Relaxed surfaces of ScKSe2Mg2S2 (P-3m1)

Miller indices refer to the conventional cell with roughly a = 4.0 Å, c = 14.4 Å. A slab's termination, or an adsorbate's site, needn't be the most stable one. Unless it was free, the lattice is the bulk crystal's, which may come from another functional.

A (01-12) slab (4 K, 8 Mg, 8 S, 4 Sc and 8 Se atoms), relaxed in r2SCAN:
32
Lattice="3.9639 0 0 0 15.9286 0 0 0 26.2612" pbc="T T F"
K 1.982 8.02 8.113
Se 1.982 14.03 8.091
S 0 5.337 8.495
Mg 1.982 4.019 8.605
S 0 10.311 8.579
Se 1.982 1.549 8.85
Sc 0 15.536 8.804
Mg 1.982 11.597 9.103
Mg 0 5.711 10.96
Se 0 15.541 11.415
S 1.982 6.966 11.48
K 0 9.463 11.523
Sc 1.982 1.432 11.614
S 1.982 11.913 11.652
Se 0 3.27 11.911
Mg 0 13.116 12.321
Mg 1.982 7.251 13.94
Se 1.982 1.169 14.35
Sc 0 3.007 14.647
S 0 8.454 14.609
K 1.982 10.904 14.738
Se 1.982 4.827 14.846
S 0 13.401 14.781
Mg 1.982 14.657 15.301
Mg 0 8.771 17.158
Se 0 2.89 17.411
Sc 1.982 4.832 17.457
Mg 0 0.42 17.656
S 1.982 10.057 17.682
S 1.982 15.031 17.766
K 0 12.348 18.148
Se 0 6.337 18.171

A (0001) slab (2 K, 4 Mg, 4 S, 2 Sc and 4 Se atoms), relaxed in r2SCAN:
16
Lattice="3.9639 0 0 0 6.8657 0 0 0 29.9329" pbc="T T F"
K 0 6.854 8.149
S 0 2.281 9.998
S 1.982 5.739 10.041
Mg 0 4.531 10.912
Mg 1.982 1.203 10.963
Se 1.982 1.142 13.516
Se 0 4.579 13.489
Sc 1.982 3.437 14.96
Sc 0 6.861 14.972
Se 0 2.291 16.417
Se 1.982 5.72 16.444
Mg 0 2.23 18.97
Mg 1.982 5.768 19.021
S 1.982 1.152 19.935
S 0 4.56 19.892
K 1.982 3.445 21.784

A (01-14) slab (5 K, 10 Mg, 10 S, 5 Sc and 10 Se atoms), relaxed in r2SCAN:
40
Lattice="3.9639 0 0 0 19.878 0 0 0 26.9211" pbc="T T F"
S 1.982 7.621 7.76
K 0 5.174 8.138
Mg 0 8.857 8.193
Se 1.982 16.832 8.414
Se 1.982 13.256 8.531
Sc 0 15.027 8.831
S 1.982 2.809 9.226
Mg 0 1.537 9.64
S 0 10.058 10.278
Mg 1.982 11.554 10.39
Se 0 19.252 10.815
Sc 1.982 17.403 10.943
K 1.982 7.641 10.954
Se 0 15.623 11.388
Mg 1.982 3.822 11.53
S 0 5.24 11.571
S 1.982 12.309 12.782
Mg 0 13.712 13.05
Se 1.982 1.853 13.196
Sc 0 0 13.461
K 0 9.939 13.461
Se 1.982 18.025 13.725
Mg 0 6.166 13.871
S 1.982 7.569 14.139
S 0 14.638 15.35
Mg 1.982 16.056 15.391
Se 0 4.255 15.534
Sc 1.982 2.475 15.978
K 1.982 12.237 15.968
Se 0 0.626 16.107
Mg 1.982 8.324 16.531
S 0 9.82 16.643
Mg 0 18.341 17.281
S 1.982 17.069 17.696
Sc 0 4.851 18.09
Se 1.982 6.622 18.391
Se 1.982 3.046 18.507
Mg 0 11.021 18.728
K 0 14.704 18.783
S 1.982 12.257 19.161

A (01-13) slab (8 K, 16 Mg, 16 S, 8 Sc and 16 Se atoms), relaxed in r2SCAN:
64
Lattice="7.9279 0 0 -1.982 17.6817 0 0 0 26.7647" pbc="T T F"
K 5.951 7.444 7.572
S -0.029 5.187 8.278
S 3.989 5.195 8.271
Mg 1.982 3.969 8.584
Mg 5.941 3.912 8.714
Se -0.003 15.745 9.119
Se 3.967 15.745 9.134
Se 5.94 1.533 9.323
Se 1.988 1.585 9.305
Sc 1.977 17.326 9.624
Sc 5.952 17.339 9.61
S 5.946 12.235 10.283
S 1.982 12.273 10.297
K 0.044 9.962 10.448
K 3.919 9.962 10.447
Mg 0.018 6.06 10.607
Mg 3.943 6.066 10.6
Mg -0.007 13.588 10.621
Mg 3.971 13.587 10.623
S 5.946 7.432 10.794
S 1.979 7.41 10.876
Sc 1.983 1.96 12.035
Se -0.01 3.819 11.991
Se 3.975 3.825 11.981
Sc 5.945 1.936 12.053
Se 0.009 0.127 12.18
Se 3.956 0.115 12.201
S -0.001 14.306 13.078
S 3.965 14.307 13.082
Mg 1.981 8.092 13.239
Mg 5.946 8.11 13.208
K 1.982 11.845 13.388
K 5.946 11.835 13.377
Mg 5.947 15.588 13.526
Mg 1.982 15.57 13.556
S 0.001 9.374 13.686
S 3.962 9.373 13.683
Se 1.973 5.871 14.585
Se 5.954 5.883 14.564
Sc -0.001 4.038 14.729
Sc 3.965 4.062 14.711
Se 1.992 2.18 14.774
Se 5.935 2.174 14.784
S 5.949 16.27 15.889
S 1.982 16.248 15.971
Mg 0.007 10.092 16.144
Mg 3.957 10.093 16.142
Mg -0.018 17.62 16.157
Mg 3.985 17.614 16.165
K -0.044 13.718 16.317
K 4.009 13.718 16.317
S 1.982 11.445 16.481
S 5.946 11.408 16.467
Sc 5.951 6.354 17.14
Sc 1.976 6.341 17.155
Se 3.97 4.465 17.442
Se -0.006 4.414 17.46
Se 0.003 7.935 17.646
Se 3.961 7.935 17.631
Mg 3.969 2.086 18.051
Mg 0 2.029 18.181
S 2.011 0.811 18.486
S 5.921 0.804 18.494
K 1.977 16.236 19.192
